Relaxed structures from a DFT study of the reaction Hf-O + HCl → Hf-Cl + H-O of one molecule with one Hf-O bond in amorphous HfSiO4

They can include metastable forms, forms that only their symmetry keeps from distorting, and reference structures, such as a clean host or a free molecule. Many lattices were held, and may come from another functional. Learned potentials proposed many of the starting structures, and made any amorphous part.

A cell of the film with the gas or its products, at a minimum along the reaction's path (1 Cl, 1 H, 18 Hf, 72 O and 18 Si atoms), relaxed in r2SCAN+rVV10:
110
Lattice="11.572 0.3556 0.354 0.3579 11.0321 -0.2844 0.3497 -0.2862 11.2527" pbc="T T T"
Si 4.725 8.668 -0.078
Hf 0.676 9.716 -0.103
O 1.275 0.488 0.099
O 10.856 6.234 0.181
O 8.302 11.266 0.188
Hf 3.496 0.739 0.284
O 5.398 1.238 0.321
Si 7.272 7.192 0.289
O 10.3 9.429 0.426
O 4.039 9.94 0.645
Si 6.953 1.521 0.691
O 6.016 8.136 0.711
O 11.541 3.895 0.816
O 2.742 4.353 0.973
Si 9.482 10.703 1.121
O 10.471 0.654 1.538
Si 11.132 5.337 1.511
Hf 0.367 1.668 1.723
O 7.989 6.919 1.725
O 1.306 9.258 1.74
O 2.518 1.804 1.764
O 0.826 5.689 1.961
O 7.055 1.953 2.258
O 7.315 4.511 2.317
Si 2.331 5.126 2.292
O 9.859 5.272 2.453
O 8.786 10.336 2.522
Si 8.317 5.697 2.707
O 4.957 3.452 2.821
O 3.385 6.204 2.896
Si 6.557 3.29 3.047
Si 0.932 9.923 3.156
O 0.847 0.511 3.414
Hf 3.491 2.327 3.377
O 11.379 3.314 3.417
O 2.192 4.1 3.548
H 11.811 6.875 3.514
O 4.396 0.591 3.636
O 10.954 10.072 3.78
Si 9.387 10.278 4.031
O 8.202 5.953 4.3
Cl 10.966 7.43 4.354
Si 3.44 6.274 4.533
O 6.843 3.29 4.627
O 1.698 9.569 4.559
Hf 0.513 3.461 4.827
O 8.757 8.985 4.781
O 2.261 2.185 5.04
O 1.955 6.697 5.041
O 4.242 7.619 5.069
Si 4.62 0.352 5.217
O 8.876 0.591 5.16
O 6.335 10.615 5.366
O 4.217 5.172 5.479
O 3.675 10.663 5.554
O 4.761 1.952 5.779
Hf 1.321 0.464 5.907
O 10.826 5.159 6.011
Hf 8.76 5.425 6.068
Hf 2.677 8.606 6.145
O 11.364 2.254 6.153
O 6.85 7.838 6.282
Si 8.346 8.454 6.255
O 8.748 3.436 6.463
O 1.638 4.382 6.485
Hf 6.568 3.115 6.584
Hf 0.564 6.21 6.553
Hf 3.263 3.184 6.689
Hf 5.299 6.74 6.681
O 0.637 8.264 6.708
Hf 9.511 1.529 6.81
O 9.309 7.253 6.8
Si 7.067 10.865 6.802
O 11.287 11.077 6.939
O 6.824 5.274 6.977
O 7.314 1.319 7.079
O 8.266 9.832 7.134
O 1.932 10.201 7.293
O 4.377 8.68 7.45
O 2.342 1.606 7.462
O 2.502 6.889 7.485
O 4.887 3.63 7.718
O 5.945 10.815 7.949
Si 11.733 9.919 8.05
O 4.8 6.259 8.572
Si 4.948 9.717 8.563
O 7.327 3.363 8.712
O 9.321 1.641 8.797
O 11.485 6.139 8.815
O 10.538 9.02 8.767
O 0.45 2.235 9.135
Hf 1.671 0.719 9.198
Hf 6.061 4.818 9.258
O 3.819 10.618 9.333
Hf 2.829 6.563 9.407
Si 8.594 2.813 9.604
O 12.165 10.635 9.559
O 5.679 8.866 9.718
O 9.62 4.058 9.838
O 2.278 4.614 9.779
Hf 11.528 4.374 9.993
Hf 10.618 7.644 10.124
O 1.265 7.733 10.078
O 3.024 2.085 10.324
O 4.813 3.981 10.443
O 8.732 7.539 10.55
Si 3.29 3.636 10.68
O 7.052 5.648 10.709
O 3.911 7.286 10.889
O 7.944 2.397 11.026

A cell of the film after the reaction (1 Cl, 1 H, 18 Hf, 72 O and 18 Si atoms), relaxed in r2SCAN+rVV10:
110
Lattice="11.572 0.3556 0.354 0.3579 11.0321 -0.2844 0.3497 -0.2862 11.2527" pbc="T T T"
Si 4.705 8.675 -0.085
Hf 0.675 9.74 -0.135
O 1.229 0.531 0.078
O 8.245 11.196 0.223
Hf 3.442 0.75 0.306
O 5.353 1.222 0.317
Si 7.245 7.189 0.322
O 10.312 9.433 0.406
O 4.006 9.944 0.632
Si 6.916 1.474 0.679
O 5.976 8.127 0.723
O 11.492 3.933 0.813
O 2.794 4.303 0.994
Si 9.462 10.67 1.13
O 10.421 0.654 1.539
Si 11.134 5.41 1.492
O 1.366 9.33 1.694
Hf 0.289 1.684 1.753
O 2.419 1.773 1.812
O 0.875 5.779 1.786
O 7.922 6.909 1.777
O 7.023 1.927 2.237
Si 2.309 5.184 2.23
O 7.354 4.474 2.319
O 9.864 5.326 2.436
O 8.836 10.225 2.536
O 4.943 3.478 2.742
Si 8.32 5.683 2.74
O 3.398 6.279 2.801
Si 6.533 3.275 3.01
Si 0.907 9.868 3.138
Hf 3.435 2.429 3.344
O 11.356 3.352 3.437
O 0.618 0.476 3.466
O 2.16 4.209 3.528
O 4.321 0.669 3.612
O 11.011 9.643 3.753
Si 9.477 10.065 4.023
O 8.225 5.878 4.344
H 1.341 6.982 4.275
Si 3.604 6.384 4.408
O 1.734 9.585 4.525
O 6.755 3.249 4.595
Cl 11.165 6.749 4.579
Hf 0.439 3.583 4.849
O 8.792 8.808 4.776
O 2.076 6.87 4.944
O 2.182 2.246 4.991
O 4.322 7.719 5.036
O 9.049 0.407 5.122
Si 4.578 0.384 5.178
O 6.283 10.609 5.303
O 4.291 5.266 5.369
O 3.647 10.704 5.549
O 4.71 1.966 5.777
Hf 1.253 0.505 5.851
O 11.322 2.295 6.117
Hf 8.785 5.393 6.143
Hf 2.727 8.7 6.155
O 6.841 7.841 6.32
Si 8.356 8.405 6.282
O 8.659 3.383 6.393
O 1.697 4.5 6.371
O 10.753 4.95 6.495
Hf 6.534 3.108 6.551
Hf 0.53 6.207 6.645
Hf 9.488 1.506 6.737
Hf 3.228 3.189 6.661
Hf 5.298 6.741 6.688
O 0.676 8.283 6.679
Si 7.047 10.841 6.726
O 7.301 1.291 6.947
O 9.277 7.226 6.919
O 11.307 11.093 6.908
O 6.826 5.272 7.008
O 8.27 9.839 7.063
O 1.933 10.245 7.275
O 2.282 1.655 7.432
O 2.529 6.882 7.421
O 4.376 8.705 7.47
O 4.841 3.691 7.665
O 5.962 10.816 7.913
Si 11.741 9.932 8.023
O 4.806 6.281 8.578
Si 4.96 9.75 8.574
O 9.29 1.605 8.728
O 7.266 3.299 8.695
O 10.548 9.023 8.732
O 11.503 6.17 8.87
O 0.428 2.251 9.139
Hf 1.659 0.748 9.184
Hf 6.073 4.827 9.241
O 3.822 10.654 9.329
Hf 2.821 6.576 9.38
O 12.159 10.653 9.532
Si 8.556 2.755 9.56
O 5.682 8.894 9.729
O 9.561 4.02 9.802
O 2.26 4.64 9.8
Hf 11.456 4.369 10.01
O 1.272 7.763 10.04
Hf 10.585 7.672 10.131
O 3.012 2.1 10.323
O 4.799 3.998 10.397
O 8.707 7.565 10.601
Si 3.282 3.651 10.675
O 7.051 5.65 10.709
O 3.894 7.294 10.866
O 7.934 2.312 10.987
O 11.126 5.977 11.403

A cell of the film after the reaction (1 Cl, 1 H, 18 Hf, 72 O and 18 Si atoms), relaxed in r2SCAN+rVV10:
110
Lattice="11.2157 -0.1662 -0.1465 -0.1664 11.2739 -0.4924 -0.1392 -0.4889 11.7162" pbc="T T T"
O 2.316 9.678 -0.438
O 10.992 6.381 -0.281
O 7.116 8.948 -0.225
Si 8.085 10.302 -0.225
Si 9.303 2.91 -0.004
Si 2.242 2.288 0.12
O 1.225 3.525 0.116
O 8.329 6.658 0.074
O 7.745 3.164 0.294
O 6.098 4.997 0.339
Hf 5.975 7.245 0.382
O 9.577 10.278 0.36
Hf 0.144 4.899 0.935
O 4.732 8.663 0.914
O 7.485 0.228 0.975
O 0.849 8.484 1.062
Hf 2.879 9.19 1.437
O 10.06 2.912 1.452
Si 8.783 6.823 1.599
O 2.346 1.859 1.699
Hf 10.757 9.568 1.726
Hf 5.723 0.525 1.773
Cl 4.277 6.03 1.835
O 3.69 11.054 1.771
O 5.576 2.438 1.867
O 1.434 5.784 2.067
O 9.745 5.608 2.15
O 9.388 8.153 2.2
O 1.316 10.763 2.198
O 7.227 6.67 2.292
Hf 5.996 4.231 2.369
Si 2.596 0.705 2.772
O 2.59 8.093 3.074
H 7.147 7.039 3.195
Si 1.828 6.713 3.324
Hf 9.82 2.529 3.528
O 6.115 0.126 3.682
O 7.58 4.01 3.68
O 10.47 9.982 3.685
Si 10.325 5.709 3.765
O 4.807 4.24 3.892
O 0.293 7.059 3.917
O 8.441 1.21 3.981
O 0.002 1.507 3.992
O 10.834 4.231 3.952
O 2.7 0.995 4.333
O 2.561 5.771 4.4
O 9.279 6.479 4.675
Si 7.079 0.811 4.767
Si 3.986 5.197 4.875
Hf 10.151 8.374 4.888
Hf 1.026 0.146 5.078
O 8.249 8.866 5.057
O 4.942 6.498 5.17
Si 7.358 3.61 5.27
O 1.152 9.459 5.279
O 6.522 2.233 5.37
O 8.956 3.331 5.736
O 5.633 8.994 5.715
Si 7.142 9.587 5.957
O 7.288 -0.117 6.089
O 3.669 4.298 6.16
O 6.76 4.663 6.33
Si 4.921 7.665 6.275
O 0.728 6.741 6.702
O 1.031 0.99 6.797
O 10.475 8.671 6.85
O 3.437 7.829 6.893
Hf 1.505 8.606 7.005
Si 9.611 3.582 7.238
O -0.046 4.198 7.224
O 7.513 9.297 7.541
O 5.809 7.19 7.595
Si 3.449 4.2 7.728
Si 0.668 5.56 7.775
O 8.874 4.819 8.006
O 1.872 10.37 8.008
O 9.317 2.234 8.095
O 3.042 2.767 8.189
O 2.281 5.311 8.175
Hf 6.772 5.417 8.151
Hf 1.904 1.193 8.54
O 4.699 4.943 8.486
Hf 9.479 9.263 8.478
O 10.276 -0.202 8.739
O 7.996 6.969 9.04
O 1.988 8.098 9.008
Si 10.169 1.343 9.171
O -0.028 5.991 9.178
Hf 3.663 6.838 9.17
O 3.934 0.605 9.252
O 0.399 2.184 9.342
Hf 6.533 8.432 9.304
O 4.546 8.858 9.319
Hf 2.967 10.109 9.706
O 10.461 8.248 9.835
O 7.331 4.395 9.852
O 7.959 9.886 9.851
Hf 9.336 5.616 10.015
O 5.569 6.683 10.142
O 5.812 2.316 10.223
Si 4.555 1.355 10.554
O 9.447 1.258 10.653
Hf 0.906 7.494 10.739
O 1.851 0.524 10.84
O 2.708 6.456 10.795
Si 6.617 3.491 10.983
O 9.695 3.796 11.003
O 3.538 2.38 11.313
O 4.728 0.01 11.498

A cell of the film with the gas or its products, at a minimum along the reaction's path (1 Cl, 1 H, 18 Hf, 72 O and 18 Si atoms), relaxed in r2SCAN+rVV10:
110
Lattice="11.2157 -0.1662 -0.1465 -0.1664 11.2739 -0.4924 -0.1392 -0.4889 11.7162" pbc="T T T"
O 2.6 9.366 -0.374
O -0.003 6.41 -0.126
O 6.971 9.067 -0.11
Si 8.046 10.348 -0.148
Si 9.143 3.051 0.014
O 8.494 6.79 0.003
O 7.595 3.47 0.347
Si 2.107 2.077 0.435
O 5.73 5.131 0.379
Hf 6.098 7.246 0.376
O 9.535 10.231 0.437
O 0.947 3.176 0.461
O 7.492 0.34 0.996
Hf 0.117 4.821 1.047
O 0.896 8.432 1.092
O 4.604 8.08 1.18
O 9.813 2.942 1.505
Si 8.709 6.779 1.61
Hf 2.903 9.065 1.576
Hf 5.736 0.656 1.812
Hf 10.741 9.464 1.761
O 3.788 10.916 1.851
O 2.515 1.823 2.01
O 5.704 2.552 2.011
O 1.57 5.672 2.059
O 7.18 6.424 2.088
O 9.741 5.595 2.155
O 9.345 8.093 2.243
O 1.371 10.642 2.286
Hf 6.32 4.368 2.353
Si 2.698 0.541 2.937
O 2.649 7.94 3.181
Si 1.828 6.591 3.354
Hf 9.867 2.481 3.506
O 4.821 4.779 3.456
O 6.132 0.139 3.703
O 10.444 9.89 3.709
O 7.735 3.977 3.775
Si 10.315 5.662 3.765
O 0.065 1.432 3.865
O 10.887 4.191 3.874
O 0.291 7 3.866
O 8.503 1.166 3.965
O 2.761 0.752 4.516
O 2.52 5.69 4.499
Si 7.138 0.812 4.737
Si 4.059 5.312 4.766
O 9.352 6.381 4.787
Hf 10.19 8.279 4.971
Hf 0.948 0.075 5.072
O 8.3 8.775 5.134
O 4.913 6.626 5.185
O 1.115 9.419 5.303
O 6.613 2.228 5.386
Si 7.487 3.595 5.363
O 5.66 9.094 5.75
O 9.047 3.273 5.857
O 7.435 -0.147 6.038
O 4.005 4.224 5.954
Si 7.21 9.557 5.977
Si 4.917 7.775 6.287
O 6.878 4.693 6.359
O 0.684 6.813 6.666
O 0.849 0.995 6.764
O 3.437 7.956 6.915
O 10.468 8.692 6.941
Hf 1.484 8.665 7.063
O 0.047 4.203 7.199
Si 9.727 3.565 7.341
H 7.204 0.701 7.386
Si 3.589 4.22 7.509
O 5.784 7.262 7.608
O 7.54 9.337 7.576
Si 0.771 5.58 7.687
O 2.422 5.375 7.858
O 3.051 2.813 7.952
O 8.966 4.784 8.142
O 1.796 10.438 8.072
O 9.58 2.199 8.177
Hf 6.841 5.487 8.172
Hf 1.906 1.251 8.377
O 4.764 4.974 8.37
Cl 6.724 1.241 8.476
Hf 9.448 9.1 8.601
O 10.212 -0.327 8.999
O 8.048 7.073 8.981
O 1.98 8.129 9.035
Hf 3.735 6.87 9.056
O 0.183 5.913 9.157
Si 10.205 1.243 9.344
Hf 6.475 8.52 9.312
O 4.525 8.968 9.317
O 3.705 0.697 9.426
O 0.526 1.913 9.581
Hf 2.857 10.129 9.825
O 7.144 4.478 9.885
O 10.393 7.895 9.922
O 7.958 9.854 9.932
Hf 9.522 5.793 10.014
O 5.603 6.756 10.093
O 5.507 2.487 10.425
O 2.772 6.24 10.59
Si 4.339 1.436 10.724
O 9.307 1.353 10.725
Hf 1.084 7.335 10.777
Si 6.368 3.677 11.025
O 9.661 3.884 11.057
O 1.803 0.165 11.39
O 3.234 2.351 11.462
O 4.681 0.093 11.605

A cell of the film after the reaction (1 Cl, 1 H, 18 Hf, 72 O and 18 Si atoms), relaxed in r2SCAN+rVV10:
110
Lattice="11.2157 -0.1662 -0.1465 -0.1664 11.2739 -0.4924 -0.1392 -0.4889 11.7162" pbc="T T T"
O 2.495 9.421 -0.352
Si 8.067 10.359 -0.153
O 0.003 6.392 -0.123
O 6.945 9.108 -0.144
Si 9.122 3.059 -0.018
O 8.478 6.809 -0.033
O 7.574 3.479 0.296
O 5.724 5.144 0.309
Hf 6.09 7.258 0.315
Si 2.139 2.121 0.475
O 0.963 3.201 0.475
O 9.536 10.267 0.476
O 7.477 0.35 0.959
Hf 0.104 4.817 1.074
O 4.591 8.099 1.112
O 0.905 8.39 1.139
O 9.791 2.938 1.472
Si 8.683 6.803 1.576
Hf 2.905 9.074 1.575
Hf 5.732 0.691 1.8
Hf 10.753 9.455 1.766
O 3.794 10.923 1.847
O 5.696 2.592 1.967
O 1.587 5.681 2.04
O 7.147 6.458 2.039
O 2.534 1.854 2.051
O 9.7 5.615 2.137
O 9.321 8.112 2.2
Hf 6.292 4.407 2.319
O 1.378 10.652 2.283
Si 2.71 0.546 2.946
O 2.68 7.945 3.181
Si 1.84 6.604 3.332
O 4.801 4.842 3.425
Hf 9.865 2.489 3.476
O 6.056 0.273 3.728
Si 10.316 5.671 3.727
O 10.471 9.851 3.714
O 7.686 4.059 3.765
O 10.918 4.204 3.761
O 0.292 7.015 3.825
O 8.422 1.277 3.91
O 0.025 1.405 3.861
O 2.758 0.747 4.527
O 2.511 5.716 4.5
Si 7.095 0.919 4.753
Si 4.055 5.344 4.758
O 9.4 6.353 4.811
Hf 10.274 8.241 4.999
O 8.36 8.74 5.032
Hf 0.944 0.064 5.064
O 4.909 6.644 5.218
O 1.135 9.416 5.309
O 6.61 2.325 5.45
Si 7.484 3.693 5.361
O 5.74 9.106 5.644
O 9.053 3.355 5.825
Si 7.281 9.609 5.772
O 4.009 4.233 5.926
O 7.477 -0.096 5.962
Si 4.957 7.844 6.263
O 6.903 4.8 6.366
O 0.696 6.836 6.639
O 0.821 0.994 6.749
O 3.49 8.066 6.907
O 10.511 8.684 6.961
Hf 1.53 8.689 7.081
O 0.043 4.216 7.202
Si 9.71 3.6 7.329
O 7.748 9.479 7.415
Si 3.594 4.257 7.483
O 5.842 7.415 7.598
Si 0.772 5.604 7.67
O 2.425 5.408 7.834
H 7.377 10.385 7.804
O 3.038 2.855 7.936
O 8.984 4.839 8.136
O 1.771 10.463 8.099
O 9.488 2.221 8.15
Hf 6.865 5.603 8.18
O 4.774 5.047 8.315
Hf 1.867 1.3 8.362
Hf 9.552 9.054 8.658
O 8.107 7.189 8.927
O 10.2 -0.318 8.98
Cl 6.157 -0.159 8.982
O 1.955 8.103 9.036
O 0.196 5.929 9.149
Hf 3.738 6.886 9.07
Si 10.158 1.256 9.301
Hf 6.417 8.647 9.321
O 3.579 0.78 9.475
O 0.468 1.962 9.542
O 4.416 8.863 9.504
O 7.157 4.49 9.831
O 8.075 9.794 9.937
Hf 2.821 10.178 9.866
Hf 9.545 5.799 10.015
O 5.686 6.761 10.019
O 10.449 7.889 9.998
O 5.522 2.49 10.303
O 2.823 6.251 10.624
O 9.252 1.366 10.678
Si 4.333 1.486 10.722
Hf 1.11 7.314 10.808
Si 6.362 3.681 10.958
O 9.661 3.891 11.046
O 1.786 0.218 11.435
O 3.276 2.41 11.524
O 4.628 0.138 11.62
